Relaxed structures from a DFT study of these cases:
- tricarbonyl(trimethylenemethane)ruthenium adsorbed on a full inhibitor layer of butylphosphonic acid (bound by BuPO3H2 → PC4H10O3* + H*; 3.8 per nm²) on bare C54-TiSi2(001)
- the reaction [C4H9O3P]* + Ru(tmm)(CO)3 → [C4H9O3P]Ru(tmm)(CO)2* + CO (Ru(tmm)(CO)3 = tricarbonyl(trimethylenemethane)ruthenium) at a full inhibitor layer of butylphosphonic acid (bound by BuPO3H2 → PC4H10O3* + H*; 3.8 per nm²) on bare C54-TiSi2(001)
- tricarbonyl(trimethylenemethane)ruthenium adsorbed on a full inhibitor layer of butylphosphonic acid (bound by BuPO3H2 → PC4H10O3* + H*; 3.8 per nm²), less one molecule per cell, on bare C54-TiSi2(001)
- the reaction Ru(tmm)(CO)3 → Ru(tmm)(CO)2* + CO* (Ru(tmm)(CO)3 = tricarbonyl(trimethylenemethane)ruthenium) at a full inhibitor layer of butylphosphonic acid (bound by BuPO3H2 → PC4H10O3* + H*; 3.8 per nm²), less one molecule per cell, on bare C54-TiSi2(001)
- the reaction [C4H10O3P]* + Ru(tmm)(CO)3 → [C4H10O3P]Ru(tmm)(CO)2* + CO (Ru(tmm)(CO)3 = tricarbonyl(trimethylenemethane)ruthenium) at a full inhibitor layer of butylphosphonic acid (bound by BuPO3H2 → PC4H10O3* + H*; 3.8 per nm²), less one molecule per cell, on bare C54-TiSi2(001)

They can include metastable forms and reference structures, such as a clean host or a free molecule. Learned potentials proposed many of the starting structures, and made any amorphous part.

A slab (C31H72O21P6RuSi64Ti32), relaxed in r2SCAN+rVV10 with the first 48 atoms held:
227
Lattice="12.5473 0 0 -1.763 12.492 0 0 0 30" pbc="T T F"
Si 4.962 0.254 6
Ti 2.242 0.781 6
Si 12.07 1.307 6
Si 9.447 1.816 6
Ti 6.727 2.342 6
Si 4.008 2.869 6
Si 1.384 3.377 6
Ti 11.212 3.904 6
Si 8.493 4.43 6
Si 5.869 4.939 6
Ti 3.15 5.465 6
Si 0.43 5.992 6
Si 10.354 6.5 6
Ti 7.634 7.027 6
Si 4.915 7.553 6
Si 2.292 8.062 6
Ti -0.428 8.588 6
Si 9.4 9.115 6
Si 6.776 9.623 6
Ti 4.057 10.15 6
Si 1.338 10.676 6
Si -1.286 11.184 6
Ti 8.542 11.711 6
Si 5.822 12.238 6
Ti 0 0 8.127
Si 9.828 0.527 8.127
Si 7.204 1.035 8.127
Ti 4.485 1.562 8.127
Si 1.765 2.088 8.127
Si 11.689 2.596 8.127
Ti 8.97 3.123 8.127
Si 6.25 3.65 8.127
Si 3.627 4.158 8.127
Ti 0.907 4.684 8.127
Si 10.735 5.211 8.127
Si 8.112 5.719 8.127
Ti 5.392 6.246 8.127
Si 2.673 6.773 8.127
Si 0.049 7.281 8.127
Ti 9.877 7.808 8.127
Si 7.158 8.334 8.127
Si 4.534 8.842 8.127
Ti 1.815 9.369 8.127
Si -0.905 9.896 8.127
Si 9.019 10.404 8.127
Ti 6.299 10.931 8.127
Si 3.58 11.457 8.127
Si 0.956 11.965 8.127
Si 8.165 2.031 10.215
Si 5.248 2.715 10.244
Ti 2.683 3.125 10.235
Si 9.873 4.244 10.221
Ti 3.62 7.773 10.225
Si 9.932 11.357 10.231
Si 3.566 0.557 10.34
Si 0.919 1.029 10.293
Ti 10.75 1.545 10.349
Si 0.002 3.61 10.264
Si 4.446 5.236 10.298
Si 1.844 5.67 10.322
Ti -0.861 6.242 10.261
Si 8.917 6.819 10.252
Si 6.304 7.303 10.255
Si 0.909 8.25 10.266
Si 10.813 8.84 10.268
Ti 8.058 9.407 10.315
Si 5.34 9.905 10.253
Si 2.75 10.362 10.289
Ti 0.065 10.895 10.3
Si 7.244 11.949 10.313
Ti 7.175 4.659 10.404
Ti 4.495 12.481 10.371
Si 6.686 2.221 12.037
H 3.999 12.066 12.11
Si 10.232 3.148 12.259
Si -0.361 4.814 12.293
Si 8.649 8.045 12.314
Si 2.972 8.979 12.316
Si 0.533 9.41 12.349
Si 9.599 12.468 12.264
Si 2.873 1.832 12.368
Si 2.123 4.3 12.433
Ti 9.577 5.628 12.413
Si 6.695 6.204 12.351
Si 4.054 6.487 12.356
Si 11.236 7.557 12.378
Si 5.574 11.324 12.371
Ti 2.103 11.614 12.441
Si -0.464 12.315 12.405
Ti 5.769 8.657 12.455
Ti 0.282 2.276 12.592
Ti 4.756 3.946 12.578
Ti 1.381 6.921 12.589
Ti 10.46 10.064 12.574
Si 7.855 10.721 12.644
Ti 8.854 0.911 12.663
H 4.161 9.652 13.137
Si 8.037 3.89 13.173
H 4.017 2.136 13.349
H 5.667 12.451 13.547
H 10.736 6.598 13.642
H 8.88 5.181 13.996
O 2.734 11.936 14.215
O 12.079 2.02 14.408
O 6.149 8.64 14.437
O 7.808 10.567 14.414
O 9.655 1.177 14.461
O 5.006 4.006 14.538
O 1.381 6.894 14.573
O 10.554 9.724 14.583
O 7.486 3.588 14.736
H 3.652 5.313 15.174
P 7.168 9.42 15.236
P 10.858 1.663 15.283
H 9.208 8.782 15.26
O 0.355 9.686 15.387
H 10.363 3.961 15.503
P 6.15 3.765 15.558
H 6.28 6.121 15.705
O 3.285 8.203 15.697
O 8.363 8.495 15.691
P -1.08 10.236 15.715
H 2.397 0.484 15.772
P 2.303 6.998 15.767
H 1.152 10.158 15.807
P 2.78 12.015 15.753
H 3.682 1.703 15.854
O 3.188 5.718 15.936
H 2.984 9.144 15.911
O -1.073 11.723 15.897
H 12.086 -0.001 16.12
O 5.947 0.032 16.224
C 10.388 3.12 16.207
O 11.242 0.59 16.326
C 3.342 0.741 16.255
H 6.022 1.048 16.259
O 2.517 10.639 16.348
C 6.277 5.314 16.45
H 5.72 10.867 16.358
O 5.969 2.597 16.467
H 9.364 2.968 16.552
C 6.362 10.044 16.691
H 8.371 5.629 16.831
H -0.2 3.57 17.014
H 5.334 5.401 16.997
H 5.685 9.241 17.007
H 11.082 8.344 17.099
H 0.553 6.335 17.167
C 10.987 9.427 17.245
C 1.367 7.058 17.283
H 0.91 8.051 17.301
C 11.327 3.402 17.38
C 7.454 5.467 17.406
H 9.933 9.633 17.436
H 10.89 5.502 17.599
H 7.832 11.373 17.55
H 1.114 1.415 17.669
C 3.167 0.815 17.77
H 2.241 2.755 17.806
H 6.884 7.499 17.77
C 7.261 10.484 17.841
H 11.374 2.514 18.018
H 7.594 4.548 17.986
H 4.122 7.536 18.092
H 7.983 9.692 18.066
H 0.362 9.913 18.134
H 4.103 1.152 18.226
O 8.4 1.464 18.156
C 2.03 1.743 18.172
C 10.868 4.592 18.211
H 1.206 12.304 18.165
C 7.219 6.638 18.357
C -0.699 9.909 18.415
H 9.818 4.446 18.483
H 9.253 7.353 18.506
H 2.504 5.752 18.571
C 2.155 6.789 18.571
H -0.947 10.953 18.631
H 3.031 8.762 18.705
C 3.338 7.717 18.834
H 5.68 11.513 18.869
C 7.663 1.76 18.979
O 4.51 3.982 18.954
H 6.386 6.386 19.025
C 6.447 10.767 19.097
H 0.215 4.856 19.24
C 8.442 7.037 19.167
H 1.449 6.879 19.404
H -0.697 8.008 19.414
H 5.906 9.856 19.378
C 5.268 3.289 19.46
C 11.698 4.776 19.472
C 1.815 1.764 19.679
C -0.875 9.06 19.668
H 8.816 6.209 19.772
H 8.217 7.867 19.842
H 0.987 2.417 19.96
H 11.404 5.672 20.025
H 10.631 9.116 20.003
H 7.855 12.147 19.995
H 1.592 0.76 20.052
H 11.579 3.919 20.14
H 2.708 2.115 20.204
C 3.897 7.502 20.234
C 7.319 11.23 20.254
Ru 6.531 2.245 20.445
H 4.198 6.46 20.373
H 4.768 8.131 20.423
C 5.547 0.605 20.505
H 1.108 9.419 20.467
H 8.067 10.473 20.506
O 3.216 12.107 20.598
C 0.064 9.489 20.786
H 8.77 3.972 20.852
H 3.147 7.734 20.995
H 7.226 4.928 21.139
H -0.117 10.527 21.074
H 6.727 11.428 21.15
C 7.741 3.976 21.192
H -0.058 8.869 21.676
H 9.003 1.698 21.768
C 7.971 1.751 22.091
C 7.343 3.032 22.19
H 5.386 3.932 22.447
C 5.942 3.003 22.471
H 7.636 0.955 22.744
H 5.558 2.235 23.132

A slab (C31H72O21P6RuSi64Ti32), relaxed in r2SCAN+rVV10 with the first 48 atoms held:
227
Lattice="12.5473 0 0 -1.763 12.492 0 0 0 30" pbc="T T F"
Si 4.962 0.254 6
Ti 2.242 0.781 6
Si 12.07 1.307 6
Si 9.447 1.816 6
Ti 6.727 2.342 6
Si 4.008 2.869 6
Si 1.384 3.377 6
Ti 11.212 3.904 6
Si 8.493 4.43 6
Si 5.869 4.939 6
Ti 3.15 5.465 6
Si 0.43 5.992 6
Si 10.354 6.5 6
Ti 7.634 7.027 6
Si 4.915 7.553 6
Si 2.292 8.062 6
Ti -0.428 8.588 6
Si 9.4 9.115 6
Si 6.776 9.623 6
Ti 4.057 10.15 6
Si 1.338 10.676 6
Si -1.286 11.184 6
Ti 8.542 11.711 6
Si 5.822 12.238 6
Ti 0 0 8.127
Si 9.828 0.527 8.127
Si 7.204 1.035 8.127
Ti 4.485 1.562 8.127
Si 1.765 2.088 8.127
Si 11.689 2.596 8.127
Ti 8.97 3.123 8.127
Si 6.25 3.65 8.127
Si 3.627 4.158 8.127
Ti 0.907 4.684 8.127
Si 10.735 5.211 8.127
Si 8.112 5.719 8.127
Ti 5.392 6.246 8.127
Si 2.673 6.773 8.127
Si 0.049 7.281 8.127
Ti 9.877 7.808 8.127
Si 7.158 8.334 8.127
Si 4.534 8.842 8.127
Ti 1.815 9.369 8.127
Si -0.905 9.896 8.127
Si 9.019 10.404 8.127
Ti 6.299 10.931 8.127
Si 3.58 11.457 8.127
Si 0.956 11.965 8.127
Si 8.152 2.031 10.211
Si 5.249 2.711 10.239
Ti 2.683 3.129 10.236
Si -0.004 3.626 10.248
Ti -0.868 6.254 10.244
Si 8.928 6.799 10.238
Si 6.316 7.295 10.248
Ti 3.623 7.78 10.206
Si 5.329 9.887 10.236
Si 9.917 11.382 10.246
Si 0.919 1.022 10.281
Si 9.901 4.198 10.269
Si 4.448 5.239 10.278
Si 1.836 5.686 10.326
Si 0.908 8.254 10.285
Si 10.818 8.85 10.26
Ti 8.07 9.395 10.299
Si 2.739 10.365 10.315
Ti 0.066 10.902 10.308
Si 7.256 11.93 10.287
Si 3.573 0.54 10.362
Ti 10.739 1.561 10.399
Ti 7.182 4.659 10.411
Ti 4.489 12.464 10.36
Si 6.679 2.249 12.036
H 3.963 12.001 12.106
Si 11.362 -0.001 12.302
Si -0.372 4.827 12.26
Si 6.613 6.183 12.341
Si 4.004 6.485 12.338
Si 8.669 8.038 12.276
Si 2.998 8.939 12.327
Si 5.56 11.233 12.322
Si 2.903 1.835 12.356
Si 2.125 4.331 12.417
Ti 9.638 5.638 12.39
Si 11.281 7.579 12.362
Ti 5.754 8.618 12.446
Si 0.572 9.439 12.375
Si -0.449 12.36 12.402
Ti 0.33 2.308 12.48
Si 10.299 3.103 12.512
Ti 2.114 11.608 12.539
Ti 8.742 0.822 12.551
Ti 4.737 3.957 12.558
Ti 1.396 6.923 12.635
Ti 10.493 10.084 12.568
Si 7.86 10.662 12.624
Si 8.044 3.953 13.122
H 4.222 9.717 13.068
H 4.017 2.116 13.371
H 5.629 12.357 13.439
H 10.787 6.62 13.625
H 8.862 5.391 13.95
O 11.145 2.593 14.067
O 9.217 1.009 14.444
O 7.861 10.32 14.365
O 2.676 11.914 14.447
O 5.011 4.018 14.476
O 6.003 8.608 14.514
O 10.672 9.856 14.521
O 1.43 6.774 14.634
O 7.493 3.854 14.715
H 8.517 7.475 14.675
P 10.42 1.646 15.144
H 4.398 7.782 15.113
P 7.235 9.178 15.199
H 1.027 1.005 15.457
H 0.119 3.194 15.541
P 6.124 3.713 15.479
O 8.276 8.012 15.462
O 6.668 0.073 15.589
O 11.453 0.68 15.625
O 3.786 7.189 15.596
P 3.607 11.742 15.648
H 6.498 1.101 15.742
H 10.363 4.585 15.675
P 2.236 7.493 15.71
O 1.992 8.989 15.715
H 3.28 9.681 15.724
O 4.115 10.273 15.724
H 0.753 9.97 15.781
H 2.754 0.655 15.947
P 11.12 10.083 15.949
C 1.928 1.344 15.953
O 0.034 10.64 15.988
O 6.073 2.365 16.13
C 2.157 2.745 16.057
C 0.973 3.528 16.108
H 9.938 11.966 16.223
H 8.688 2.75 16.264
H 1.043 4.597 16.258
H -0.861 7.833 16.448
C 9.755 2.675 16.469
H 6.863 5.716 16.539
C 10.354 4.072 16.642
H 5.13 5.54 16.592
C 6.065 4.995 16.749
O 10.223 11.073 16.708
C 7.025 9.822 16.841
H 6.279 10.618 16.787
H 10.04 8.233 16.901
C 11.07 8.595 16.939
H 4.081 2.558 17.037
C 3.184 3.153 16.959
H 11.389 3.991 16.971
H 3.319 4.213 17.131
H 7.989 10.292 17.063
H 4.226 0.611 17.229
C 2.803 12.068 17.217
H 1.91 11.441 17.264
H 9.859 2.078 17.377
H 8.557 5.006 17.352
H 2.278 5.824 17.405
C 1.913 6.851 17.351
H 0.833 6.811 17.517
H 10.009 5.936 17.612
H 5.71 8.302 17.613
C 9.601 4.923 17.656
H 7.415 7.942 17.796
C 6.677 8.747 17.869
Ru 1.4 2.267 17.954
H 6.704 1.097 18.066
H 3.654 7.862 18.129
H 4.506 11.079 18.144
C 6.145 4.461 18.181
C 12.297 1.364 18.33
H 7.025 3.822 18.304
H 5.288 3.81 18.372
C 2.607 7.712 18.413
H 2.156 8.71 18.427
C -1.043 8.871 18.385
H 0.017 9.144 18.41
C 3.751 11.825 18.409
O 11.362 0.814 18.697
H 10.961 9.746 18.754
C 6.19 0.61 18.898
H 5.348 6.272 19.022
H -0.722 6.823 19.014
C 2.311 1.056 19.108
C 9.696 4.4 19.083
H 7.092 6.152 19.11
H 5.412 1.312 19.22
H 9.256 3.404 19.181
C 6.169 5.572 19.221
H 8.264 10.733 19.2
H 3.173 11.389 19.229
C 1.067 3.605 19.265
H 10.198 7.404 19.258
C 11.25 7.702 19.33
C 6.653 9.259 19.307
H 10.738 4.333 19.405
H 5.856 9.998 19.426
H 8.783 9.113 19.659
H 6.26 12.265 19.702
O 2.822 0.323 19.827
H 9.177 5.056 19.787
H 3.062 6.13 19.795
C 2.548 7.099 19.805
C 7.98 9.846 19.77
C 7.17 0.369 20.036
H 6.389 8.419 19.957
O 0.818 4.395 20.06
H 1.51 6.882 20.067
H 7.562 1.311 20.424
C 6.058 5.039 20.641
H 4.22 8.209 20.623
H 5.118 4.499 20.782
C -0.968 8.047 20.775
H 7.935 10.135 20.821
H 6.871 4.343 20.863
C 3.172 8.006 20.854
H 0.061 8.399 20.873
H 2.655 8.968 20.897
H 4.932 12.331 20.867
H 10.924 8.841 21.143
H 6.095 5.843 21.379
H 11.46 7.181 21.428
H 3.129 7.558 21.848

A slab (C31H72O21P6RuSi64Ti32), relaxed in r2SCAN+rVV10 with the first 48 atoms held:
227
Lattice="12.5473 0 0 -1.763 12.492 0 0 0 30" pbc="T T F"
Si 4.962 0.254 6
Ti 2.242 0.781 6
Si 12.07 1.307 6
Si 9.447 1.816 6
Ti 6.727 2.342 6
Si 4.008 2.869 6
Si 1.384 3.377 6
Ti 11.212 3.904 6
Si 8.493 4.43 6
Si 5.869 4.939 6
Ti 3.15 5.465 6
Si 0.43 5.992 6
Si 10.354 6.5 6
Ti 7.634 7.027 6
Si 4.915 7.553 6
Si 2.292 8.062 6
Ti -0.428 8.588 6
Si 9.4 9.115 6
Si 6.776 9.623 6
Ti 4.057 10.15 6
Si 1.338 10.676 6
Si -1.286 11.184 6
Ti 8.542 11.711 6
Si 5.822 12.238 6
Ti 0 0 8.127
Si 9.828 0.527 8.127
Si 7.204 1.035 8.127
Ti 4.485 1.562 8.127
Si 1.765 2.088 8.127
Si 11.689 2.596 8.127
Ti 8.97 3.123 8.127
Si 6.25 3.65 8.127
Si 3.627 4.158 8.127
Ti 0.907 4.684 8.127
Si 10.735 5.211 8.127
Si 8.112 5.719 8.127
Ti 5.392 6.246 8.127
Si 2.673 6.773 8.127
Si 0.049 7.281 8.127
Ti 9.877 7.808 8.127
Si 7.158 8.334 8.127
Si 4.534 8.842 8.127
Ti 1.815 9.369 8.127
Si -0.905 9.896 8.127
Si 9.019 10.404 8.127
Ti 6.299 10.931 8.127
Si 3.58 11.457 8.127
Si 0.956 11.965 8.127
Si 8.171 2.038 10.21
Si 5.265 2.692 10.235
Ti 2.701 3.123 10.216
Si 9.876 4.221 10.231
Si 8.922 6.801 10.246
Si 6.294 7.305 10.246
Ti 3.609 7.796 10.242
Si 5.315 9.93 10.248
Si 9.949 11.32 10.2
Ti 10.731 1.539 10.311
Si 0.066 3.516 10.325
Si 4.459 5.232 10.267
Si 1.826 5.702 10.29
Ti -0.849 6.23 10.255
Si 0.906 8.263 10.275
Si 10.819 8.82 10.27
Ti 8.048 9.399 10.304
Si 2.724 10.421 10.314
Ti 0.059 10.889 10.28
Si 7.22 11.953 10.315
Ti 6.254 0.012 10.39
Si 3.54 0.567 10.396
Si 0.852 1.118 10.351
Ti 7.172 4.656 10.424
Si 6.706 2.209 12.026
H 3.939 12.057 12.205
Si 9.558 12.428 12.213
Si 10.391 3.136 12.271
Si 2.149 4.404 12.332
Si -0.291 4.776 12.292
Si 6.708 6.231 12.346
Si 4.092 6.444 12.305
Si 8.649 8.029 12.298
Si 2.92 9.065 12.312
Si -0.577 12.207 12.338
Si 2.862 1.905 12.436
Ti 9.592 5.601 12.399
Si 11.261 7.523 12.378
Ti 5.767 8.676 12.427
Si 0.476 9.422 12.363
Si 5.572 11.358 12.366
Ti 4.815 3.951 12.511
Ti 1.926 11.626 12.539
Ti 8.927 0.937 12.617
Ti 1.402 6.925 12.577
Ti 10.425 10.037 12.557
Si 7.83 10.701 12.646
H 4.247 2.205 13.137
H 4.143 9.698 13.111
Si 8.152 3.768 13.163
H 7.537 0.048 13.481
H 10.723 6.605 13.632
H 8.924 5.094 13.971
O 6.073 8.697 14.409
O 7.793 10.557 14.419
O 9.814 1.04 14.464
O 5.131 4.056 14.495
O 1.557 6.785 14.577
O 10.482 9.723 14.576
O 1.743 12.123 14.627
O -0.185 1.473 14.692
O 7.566 3.536 14.746
Ti 1.648 0.735 14.771
H 11.778 4.146 15.015
H 6.049 0.339 15.192
H 3.861 4.82 15.225
H 9.146 8.697 15.153
P 7.139 9.398 15.212
O 4.18 11.801 15.168
P 6.136 3.229 15.341
P 10.983 1.358 15.375
O 5.85 1.767 15.405
O 3.835 7.57 15.415
H 3.567 8.523 15.367
O 0.182 9.157 15.537
H 1.135 9.527 15.521
O 8.304 8.401 15.581
O 2.583 9.92 15.562
P 2.735 11.423 15.621
O 2.452 2.333 15.717
P 2.599 6.638 15.667
P -1.085 10.03 15.717
O 3.165 5.206 15.827
O -0.776 11.525 15.82
H 10.034 5.598 15.855
H 9.557 3.123 15.96
C 11.512 4.057 16.073
C 10.571 2.862 16.278
H 10.261 12.247 16.32
O 11.129 0.167 16.407
H 11.598 6.177 16.372
H 5.753 10.813 16.396
C 10.871 5.37 16.526
C 1.906 1.713 16.644
H -0.098 3.875 16.607
H 7.567 5.527 16.673
H 5.888 6.036 16.662
C 6.407 9.996 16.717
C 6.155 3.914 16.986
H 10.02 8.673 17.034
H 5.75 9.185 17.052
C 6.598 5.363 17.158
H 1.666 8.09 17.235
H 4.774 0.505 17.323
H 10.519 2.594 17.335
C 1.982 7.045 17.282
C 10.704 9.493 17.256
C 2.486 12.037 17.275
H 5.138 3.781 17.364
H 8.023 11.215 17.437
H 1.425 12.256 17.416
H 1.097 6.445 17.495
H 6.787 3.245 17.582
H 10.075 10.319 17.6
C 7.355 10.443 17.822
C 10.374 5.372 17.966
H 3.98 7.364 18.038
H 9.559 4.656 18.105
H -0.509 8.054 18.133
H 7.976 9.601 18.136
H 3.892 10.568 18.073
H 9.983 6.354 18.242
H 7.991 7.402 18.326
H 11.588 0.895 18.389
H 3.315 5.789 18.424
C 3.063 6.851 18.352
C -0.897 9.047 18.373
C 2.964 11.071 18.367
H -0.902 11.784 18.39
H -0.029 9.71 18.45
H 2.218 10.277 18.475
C 6.701 5.699 18.643
H 6.303 7.825 18.587
Ru 1.712 1.982 18.672
H 11.166 5.119 18.671
H 6.024 11.864 18.72
C 1.285 3.789 18.812
C 7.097 7.143 18.897
C 3.533 2.281 19.025
C 6.602 10.985 19.027
O 0.901 4.836 19.114
H 7.434 5.029 19.105
H 5.746 5.481 19.132
C 12.108 1.45 19.156
C -0.428 12.313 19.205
O 4.589 2.551 19.402
H 5.872 10.239 19.359
H 11.561 2.264 19.62
H 2.434 8.449 19.633
H 9.999 8.418 19.595
H 4.04 12.441 19.625
C 2.638 7.377 19.715
C 10.917 9.008 19.709
H 0.362 11.783 19.725
C 3.175 11.776 19.706
C 0.555 0.777 19.93
H 8.267 12.088 19.878
H 2.323 12.43 19.904
H 1.7 6.906 20.009
H 7.299 7.332 19.954
H 10.6 10.025 19.965
C 7.527 11.344 20.181
H 4.649 7.587 20.509
H 8.071 10.462 20.53
H -0.516 7.388 20.619
H 4.151 10.097 20.695
C 3.694 7.131 20.783
C -0.786 8.425 20.832
C 1.254 1.571 20.877
H 3.868 6.06 20.918
C 3.351 10.819 20.875
H 0.142 8.989 20.957
H 6.971 11.75 21.028
H 2.436 10.249 21.056
H 2.101 1.146 21.402
H 0.738 2.383 21.373
H 3.392 7.545 21.746
H 11.228 8.446 21.783
H 3.591 11.359 21.793

A slab (C31H72O21P6RuSi64Ti32), relaxed in r2SCAN+rVV10 with the first 48 atoms held:
227
Lattice="12.5473 0 0 -1.763 12.492 0 0 0 30" pbc="T T F"
Si 4.962 0.254 6
Ti 2.242 0.781 6
Si 12.07 1.307 6
Si 9.447 1.816 6
Ti 6.727 2.342 6
Si 4.008 2.869 6
Si 1.384 3.377 6
Ti 11.212 3.904 6
Si 8.493 4.43 6
Si 5.869 4.939 6
Ti 3.15 5.465 6
Si 0.43 5.992 6
Si 10.354 6.5 6
Ti 7.634 7.027 6
Si 4.915 7.553 6
Si 2.292 8.062 6
Ti -0.428 8.588 6
Si 9.4 9.115 6
Si 6.776 9.623 6
Ti 4.057 10.15 6
Si 1.338 10.676 6
Si -1.286 11.184 6
Ti 8.542 11.711 6
Si 5.822 12.238 6
Ti 0 0 8.127
Si 9.828 0.527 8.127
Si 7.204 1.035 8.127
Ti 4.485 1.562 8.127
Si 1.765 2.088 8.127
Si 11.689 2.596 8.127
Ti 8.97 3.123 8.127
Si 6.25 3.65 8.127
Si 3.627 4.158 8.127
Ti 0.907 4.684 8.127
Si 10.735 5.211 8.127
Si 8.112 5.719 8.127
Ti 5.392 6.246 8.127
Si 2.673 6.773 8.127
Si 0.049 7.281 8.127
Ti 9.877 7.808 8.127
Si 7.158 8.334 8.127
Si 4.534 8.842 8.127
Ti 1.815 9.369 8.127
Si -0.905 9.896 8.127
Si 9.019 10.404 8.127
Ti 6.299 10.931 8.127
Si 3.58 11.457 8.127
Si 0.956 11.965 8.127
Si 8.161 2.035 10.211
Si 5.243 2.726 10.245
Ti 2.68 3.128 10.234
Si 9.87 4.243 10.22
Si 8.922 6.807 10.248
Ti 3.617 7.776 10.234
Si 9.937 11.355 10.222
Si 3.564 0.563 10.349
Si 0.923 1.032 10.289
Ti 10.751 1.545 10.343
Si 0.002 3.616 10.267
Si 4.446 5.233 10.302
Si 1.846 5.671 10.328
Ti -0.86 6.236 10.259
Si 6.298 7.309 10.252
Si 0.911 8.245 10.268
Si 10.819 8.826 10.264
Ti 8.062 9.405 10.315
Si 5.337 9.912 10.25
Si 2.742 10.374 10.289
Ti 0.065 10.895 10.303
Si 7.245 11.946 10.304
Ti 7.175 4.656 10.411
Ti 4.492 12.488 10.371
Si 6.665 2.201 12.029
H 3.987 12.067 12.118
Si 10.259 3.145 12.248
Si -0.345 4.827 12.303
Si 6.707 6.215 12.343
Si 8.649 8.029 12.301
Si 2.967 9.013 12.313
Si 0.529 9.403 12.35
Si 9.598 12.464 12.252
Si 2.879 1.859 12.378
Si 2.143 4.304 12.442
Ti 9.557 5.612 12.422
Si 4.078 6.479 12.352
Si 11.242 7.533 12.381
Ti 5.766 8.669 12.45
Si 5.558 11.326 12.368
Si -0.469 12.319 12.399
Ti 10.457 10.056 12.538
Ti 2.093 11.628 12.46
Ti 8.841 0.911 12.629
Ti 0.288 2.277 12.581
Ti 4.776 3.965 12.613
Ti 1.399 6.923 12.608
Si 7.847 10.735 12.626
H 4.169 9.714 13.113
Si 8.074 3.793 13.174
H 4.017 2.183 13.371
H 5.664 12.444 13.546
H 10.73 6.589 13.648
H 8.849 5.113 14.001
O 2.624 12.091 14.248
O 9.639 1.176 14.426
O 12.083 1.974 14.384
O 6.113 8.696 14.427
O 7.804 10.599 14.397
O 10.558 9.638 14.523
O 5.098 4.092 14.595
O 1.505 6.86 14.585
O 7.515 3.411 14.736
H 9.242 8.79 15.101
P 10.857 1.612 15.249
P 7.192 9.422 15.2
H 3.789 5.346 15.27
H 6.972 6.159 15.309
O 0.361 9.61 15.354
H 10.277 3.884 15.521
O 8.391 8.446 15.493
P 6.281 3.916 15.581
O 3.355 8.249 15.692
P -1.091 10.111 15.687
H 2.295 0.549 15.782
P 2.401 7.028 15.796
H 1.143 10.112 15.759
P 2.676 12.067 15.788
H 3.038 9.19 15.891
O -1.117 11.589 15.908
O 3.327 5.781 16.018
H 10.284 12.38 16.057
C 10.453 3.057 16.217
C 6.718 5.547 16.183
O 5.834 0.129 16.269
O 11.212 0.492 16.25
O 2.519 10.641 16.283
C 3.158 0.647 16.445
H 5.908 1.111 16.355
H 3.521 1.68 16.38
H 5.842 10.824 16.503
H 5.805 5.98 16.599
O 6.021 2.924 16.687
H 9.504 2.864 16.727
H -0.068 3.661 16.664
H 8.808 5.464 16.696
C 6.489 9.972 16.741
H 11.092 8.134 16.942
H 5.82 9.153 17.034
H 0.793 8.005 17.131
C 10.939 9.202 17.142
C 11.571 3.38 17.21
C 7.849 5.539 17.217
H 0.724 6.254 17.201
C 1.404 7.11 17.267
H 9.866 9.345 17.257
H 8.328 7.588 17.594
H 8.067 11.167 17.614
H 11.095 5.427 17.703
H 0.634 0.426 17.844
H 11.825 2.472 17.762
H 7.755 4.644 17.836
C 2.776 0.28 17.884
H 3.261 3.936 17.908
C 7.455 10.299 17.877
H 8.134 9.457 18.023
H 0.946 11.686 17.976
H 1.431 1.954 18.094
C 7.839 6.773 18.123
C 11.197 4.461 18.214
H 3.895 8.293 18.215
H 6.804 7.092 18.285
H 0.191 9.681 18.265
C 1.468 0.895 18.366
H 4.92 5.71 18.372
C -0.894 9.648 18.416
O 9.237 1.052 18.529
H 3.578 0.589 18.553
H 10.21 4.236 18.63
C 2.117 7.134 18.624
H 2.502 9.263 18.62
H -1.197 10.674 18.646
H 2.678 6.208 18.763
C 3.525 3.485 18.86
C 3.024 8.335 18.879
Ru 5.74 3.007 19.007
H 0.679 4.697 18.971
H 6.095 11.424 19.112
C 10.162 1.179 19.161
H 2.878 2.71 19.234
C 6.715 10.53 19.189
C 5.753 1.15 19.282
C -0.337 4.547 19.347
C 5.188 5.192 19.285
H -0.899 7.715 19.342
H 6.021 9.697 19.346
H 9.568 6.337 19.371
H 1.334 7.125 19.389
C 8.505 6.559 19.474
C -1.208 8.737 19.593
O 5.77 0.06 19.662
C 7.449 3.142 19.739
H 10.256 8.696 19.731
C 4.275 4.236 19.803
C 1.292 0.731 19.871
H -0.334 3.617 19.921
H -0.566 5.361 20.038
H 5.834 5.724 19.97
H 8.052 5.73 20.016
H 8.413 7.451 20.098
H 0.323 1.104 20.207
H 8.414 11.4 20.241
H -0.401 12.17 20.154
C 3.489 8.382 20.328
H 2.07 1.257 20.43
O 8.394 3.248 20.397
C 7.656 10.625 20.381
H 4.084 9.275 20.525
H 8.186 9.682 20.536
H 4.091 7.505 20.574
H 0.538 9.316 20.741
C 4.807 3.448 20.888
C -0.538 9.188 20.882
H 2.637 8.396 21.012
H -0.942 10.145 21.218
H 4.204 2.638 21.281
H 7.114 10.856 21.299
H 5.452 3.934 21.612
H -0.688 8.464 21.685
